Relaxed surfaces of MoMn5C3 (Cm)

Miller indices refer to the conventional cell with roughly a = 4.9 Å, b = 8.5 Å, c = 4.5 Å, beta = 90.2°. A slab's termination, or an adsorbate's site, needn't be the most stable one. Unless it was free, the lattice is the bulk crystal's, which may come from another functional.

A (13-1) slab (15 C, 25 Mn and 5 Mo atoms, net moment 68.5 μB), relaxed in r2SCAN with the first 17 atoms held:
45
Lattice="6.6618 0 0 1.2444 6.6914 0 0 0 25.3735" pbc="T T F"
Mn 0.86 0.676 10.69
Mn 5.742 2.902 10.721
Mn 3.867 5.123 10.752
C 7.09 3.99 11.6
C 5.294 6.218 11.612
Mn 5.421 0.715 12.478
Mn 3.65 2.939 12.519
Mo 1.883 5.185 12.453
C 0.731 0.582 12.705
Mn 2.728 0.329 12.882
Mn 0.853 2.55 12.913
Mn 5.752 4.794 12.852
C 4.076 1.417 13.761
C 2.28 3.645 13.773
Mo 5.531 2.612 14.614
Mn 3.651 4.833 14.639
Mn 0.636 0.366 14.68
C 2.107 3.518 8.056
Mn 1.784 1.542 8.212
Mo 6.709 3.711 8.232
Mn 4.89 5.854 8.186
C 6.85 5.745 8.258
Mn 5.634 0.964 8.63
Mn 3.936 3.272 8.601
Mn 2.092 5.41 8.555
C 3.42 6.568 9.345
C 6.983 2.077 9.48
Mo 3.619 1.046 10.275
Mn 1.795 3.289 10.31
Mn 6.677 5.51 10.363
C 3.772 3.137 10.596
C 5.612 4.711 14.795
Mn 2.714 2.193 15.032
Mn 0.967 4.464 15.055
Mn 5.758 6.687 15.109
C 2.387 5.594 15.931
C 5.971 1.146 16.031
Mo 2.563 0.088 16.741
Mn 0.672 2.356 16.826
Mn 5.482 4.532 16.76
Mn 7.579 6.232 17.129
Mn 4.557 1.991 17.195
C 2.574 2.07 17.215
Mn 2.586 4.049 17.225
C 7.258 4.239 17.302

A (13-1) slab (15 C, 25 Mn and 5 Mo atoms, net moment 71 μB), relaxed in r2SCAN with the first 18 atoms held:
45
Lattice="6.6618 0 0 1.2444 6.6914 0 0 0 24.5377" pbc="T T F"
Mo 6.666 3.639 10.304
Mn 4.787 5.861 10.329
Mn 1.772 1.393 10.37
C 6.759 5.728 10.556
Mn 3.874 3.249 10.703
Mn 2.094 5.475 10.733
Mn 5.636 1.005 10.764
C 0.402 2.1 11.624
C 3.442 6.563 11.612
Mo 3.653 1.066 12.465
Mn 1.773 3.288 12.49
Mn 6.664 5.512 12.531
C 3.745 3.155 12.717
Mn 0.86 0.676 12.864
Mn 5.742 2.902 12.895
Mn 3.867 5.123 12.925
C 7.09 3.99 13.773
C 5.294 6.218 13.785
C 1.503 5.159 7.482
C 5.077 6.097 8.012
Mn 6.624 1.698 8.224
Mo 3.039 6.233 8.157
C 1.919 1.619 8.325
Mn 4.81 4.079 8.254
Mn 1.95 3.607 8.549
Mn 6.843 5.833 8.549
Mn 3.83 1.295 8.578
C 5.19 2.44 9.386
C 3.326 4.649 9.479
Mn 5.417 0.709 14.665
Mn 3.626 2.931 14.69
Mo 1.885 5.168 14.663
C 0.726 0.568 14.829
Mn 5.72 4.756 15.042
Mn 2.726 0.342 15.058
Mn 0.844 2.544 15.104
C 4.083 1.428 15.977
C 2.272 3.674 16.021
Mo 5.529 2.652 16.72
Mn 0.565 0.427 16.869
Mn 3.671 4.843 16.852
Mn 2.673 2.146 17.142
Mn 0.882 4.454 17.24
Mn 5.707 6.589 17.189
C 5.58 4.626 17.272

A (20-1) slab (30 C, 50 Mn and 10 Mo atoms, net moment 139.3 μB), relaxed in r2SCAN with the first 30 atoms held:
90
Lattice="6.7503 0 0 2.5926 13.2493 0 0 0 25.3515" pbc="T T F"
Mn 5.367 0.749 10.637
Mn 1.765 5.123 10.637
Mn 6.663 7.373 10.637
Mn 3.062 11.748 10.637
C 5.021 4.134 11.599
C 6.317 10.758 11.599
Mn 3.309 0.845 12.46
Mn 1.465 3.085 12.46
Mn 6.377 5.25 12.52
Mn 4.605 7.47 12.46
Mn 2.761 9.71 12.46
Mn 7.673 11.875 12.52
C 5.231 0.612 12.615
C 1.605 5.016 12.615
C 6.527 7.237 12.615
C 2.901 11.641 12.615
Mo 0.537 0.442 12.732
Mo 1.833 7.067 12.732
Mn 5.453 2.602 12.792
Mn 3.601 4.852 12.792
Mn 6.75 9.226 12.792
Mn 4.897 11.477 12.792
C 1.959 1.613 13.753
C 3.255 8.237 13.753
Mn 5.153 0.564 14.614
Mn 1.543 4.949 14.614
Mn 6.449 7.188 14.614
Mn 2.839 11.573 14.614
Mn 3.315 2.729 14.674
Mn 4.611 9.354 14.674
C 7.804 10.14 8.041
Mn 5.953 10.481 8.039
C 6.491 3.455 8.099
Mn 4.56 3.736 8.118
C 4.643 5.674 8.073
C 4.564 9.285 8.068
C 5.98 12.373 8.064
Mn 6.365 1.519 8.225
Mn 2.706 5.906 8.219
Mn 7.5 8.184 8.244
Mn 4.017 12.494 8.245
Mn 3.545 1.051 8.437
Mn 1.699 3.278 8.432
Mn 4.827 7.532 8.538
Mn 2.891 9.917 8.523
Mo 7.949 12.128 8.548
Mo 6.631 5.438 8.573
C 1.346 6.685 9.424
C 0.077 0.051 9.478
Mn 6.372 3.397 10.27
Mn 4.576 5.577 10.282
Mn 7.665 10.058 10.285
Mn 5.872 12.232 10.277
Mn 1.417 1.16 10.363
Mn 2.672 7.767 10.373
Mo 4.911 9.596 10.383
C 3.383 0.92 10.478
Mo 3.607 2.97 10.494
C 1.549 3.138 10.478
C 4.67 7.538 10.483
C 2.849 9.767 10.48
C 4.757 11.333 14.75
C 5.291 2.496 14.797
C 3.467 4.714 14.801
C 6.58 9.118 14.754
Mo 5.523 4.546 14.91
Mn 3.686 6.718 14.939
Mn 1.837 8.963 14.933
Mo 6.812 11.168 14.939
Mn 2.379 0.084 14.955
Mn 0.548 2.31 14.962
C 8.261 12.338 15.944
C 6.933 5.727 15.955
Mn 0.272 0.221 16.769
Mn 5.265 2.431 16.776
Mn 3.377 4.715 16.778
Mn 1.564 6.858 16.76
Mn 6.5 9.044 16.755
Mn 4.686 11.255 16.757
Mo 3.672 8.606 16.919
Mo 2.366 1.941 17.035
C 7.121 2.177 17.119
Mn 7.408 4.153 17.068
Mn 5.473 6.467 17.092
C 3.495 6.59 17.099
C 8.405 8.793 17.094
Mn 8.656 10.752 17.1
Mn 6.781 13.066 17.065
C 4.797 13.177 17.104
C 3.786 3.134 17.686

A (131) slab (15 C, 25 Mn and 5 Mo atoms, net moment 67.6 μB), relaxed in r2SCAN with the first 18 atoms held:
45
Lattice="6.6295 0 0 1.1609 6.6497 0 0 0 24.5922" pbc="T T F"
C 6.592 5.58 10.746
Mn 0.186 0.059 11.692
Mn 4.993 2.25 11.661
Mn 3.102 4.457 11.695
C 6.962 1.985 11.9
C 3.316 6.428 11.913
Mn 2.303 1.779 12.049
Mo 7.177 4.035 12.051
Mn 5.287 6.247 12.091
C 3.609 2.993 12.932
Mn 3.17 6.312 13.846
Mn 6.748 1.87 13.88
Mn 4.993 4.121 13.877
C 6.962 3.841 14.098
C 5.139 6.047 14.086
Mo 4.193 1.447 14.237
Mn 7.109 5.841 14.234
Mn 2.303 3.659 14.276
Mn 6.24 5.25 7.195
C 5.178 0.601 7.26
Mn 3.213 0.836 7.265
C 1.548 4.965 7.339
Mn 1.284 3.037 7.398
Mn 0.459 0.258 7.668
Mo 5.393 2.528 7.741
Mn 3.472 4.721 7.693
C 1.774 1.485 8.52
Mn 1.327 4.87 9.437
Mn 4.957 0.357 9.453
Mn 3.155 2.662 9.486
C 5.126 2.369 9.708
C 3.293 4.588 9.721
Mn 0.489 2.171 9.908
Mn 5.272 4.389 9.88
Mo 3.541 6.624 9.862
C 0.644 0.428 15.105
Mn 2.032 1.546 16.039
Mn 6.856 3.652 16.015
Mn 4.834 5.965 16.025
Mo 2.416 5.456 16.226
Mn 5.921 1.065 16.409
C 3.944 1.177 16.417
Mn 4.044 3.142 16.478
C 2.102 3.471 16.452
C 5.39 4.405 16.807

A (11-1) slab (12 C, 20 Mn and 4 Mo atoms, net moment 57.1 μB), relaxed in r2SCAN with the first 16 atoms held:
36
Lattice="4.9597 0 0 2.4035 6.3079 0 0 0 26.3784" pbc="T T F"
Mn 4.108 3.866 10.892
C 4.917 5.614 11.138
Mo 3.336 1.194 11.32
C 2.43 3.06 11.68
Mn 6.549 4.831 11.977
C 5.002 0.314 12.17
Mn 5.771 2.157 12.403
Mn 4.061 5.857 12.93
Mn 3.333 3.179 13.449
Mn 4.167 0.566 13.971
C 4.977 2.314 14.217
Mo 5.799 4.202 14.4
C 4.893 6.068 14.759
Mn 1.649 1.532 15.056
C 2.506 3.322 15.249
Mn 3.275 5.165 15.482
Mn 5.768 3.472 7.25
Mn 1.628 0.881 7.828
C 2.562 2.63 7.855
C 4.878 0.058 8.44
Mo 3.247 4.48 8.389
Mn 4.149 1.834 8.805
C 4.963 3.631 9.102
Mn 5.734 5.508 9.302
Mn 1.655 2.872 9.818
Mn 0.861 0.179 10.357
Mn 4.156 2.578 16.03
Mn 5.787 6.185 16.538
Mn 1.722 3.559 17.07
C 2.497 5.315 17.282
Mo 0.91 0.878 17.564
C 5.104 2.79 17.984
Mn 4.17 4.524 18.054
C 2.508 0.056 18.499
Mn 3.428 1.859 18.559
Mn 6.573 5.523 19.064

A (021) slab (12 C, 20 Mn and 4 Mo atoms, net moment 54.4 μB), relaxed in r2SCAN with the first 16 atoms held:
36
Lattice="4.9762 0 0 2.3688 6.2264 0 0 0 26.449" pbc="T T F"
Mn 0.865 0.467 10.929
C 5.069 2.288 11.181
Mn 4.197 4.087 11.396
C 4.91 5.925 11.659
Mn 3.384 1.515 11.934
C 2.581 3.263 12.206
Mo 6.715 5.14 12.406
Mn 5.872 2.472 12.94
Mn 4.197 6.095 13.509
Mn 3.353 3.423 14.038
C 2.581 5.245 14.291
Mn 4.316 0.817 14.505
C 5.029 2.655 14.768
Mn 5.872 4.471 15.043
C 5.069 6.219 15.315
Mo 1.858 1.87 15.515
Mn 4.14 0.164 7.311
Mn 5.787 3.77 7.885
C 4.85 5.524 7.88
Mn 1.741 1.143 8.312
C 2.501 2.982 8.514
Mn 3.263 4.808 8.711
C 5.068 0.286 9.1
Mo 4.237 2.181 9.273
Mn 5.712 5.726 9.82
Mn 1.724 3.14 10.419
Mn 3.398 5.396 16.075
Mn 4.299 2.83 16.623
Mn 3.43 0.137 17.17
C 2.65 1.975 17.408
Mn 1.796 3.768 17.699
C 2.427 5.629 18.006
Mn 0.928 1.226 18.071
Mo 4.246 4.815 18.482
C 5.187 2.997 18.59
Mn 3.522 2.071 19.163

A (111) slab (12 C, 20 Mn and 4 Mo atoms, net moment 55.2 μB), relaxed in r2SCAN with the first 16 atoms held:
36
Lattice="4.9597 0 0 2.4365 6.1655 0 0 0 26.6673" pbc="T T F"
Mn 3.196 5.665 10.942
C 2.361 3.878 11.279
Mn 1.534 2.086 11.507
C 2.437 0.325 11.709
Mn 5.705 4.673 12.007
C 4.849 2.895 12.335
Mn 4.055 1.09 12.578
Mn 3.218 3.77 13.076
Mo 1.531 0.054 13.591
Mn 5.659 2.732 14.092
C 4.824 0.945 14.429
Mn 6.433 5.318 14.658
C 2.377 3.557 14.86
Mn 3.209 1.74 15.158
C 4.79 6.127 15.485
Mn 3.995 4.322 15.728
Mo 6.074 5.222 7.532
Mn 3.249 2.402 7.758
C 2.305 0.518 7.851
C 5.029 3.425 8.264
Mn 3.77 4.997 8.426
Mn 0.738 1.419 8.722
C 7.144 5.834 9.148
Mn 1.578 3.882 9.513
Mn 3.133 0.571 9.857
Mo 4.066 2.992 10.391
Mn 0.701 0.819 16.227
Mo 1.488 3.271 16.746
Mn 5.549 5.992 17.291
C 4.771 4.178 17.545
Mn 3.961 2.39 17.896
C 4.701 0.58 18.116
Mn 3.075 4.982 18.208
C 2.345 3.175 18.728
Mn 1.396 1.422 18.797
Mn 5.626 4.01 19.343
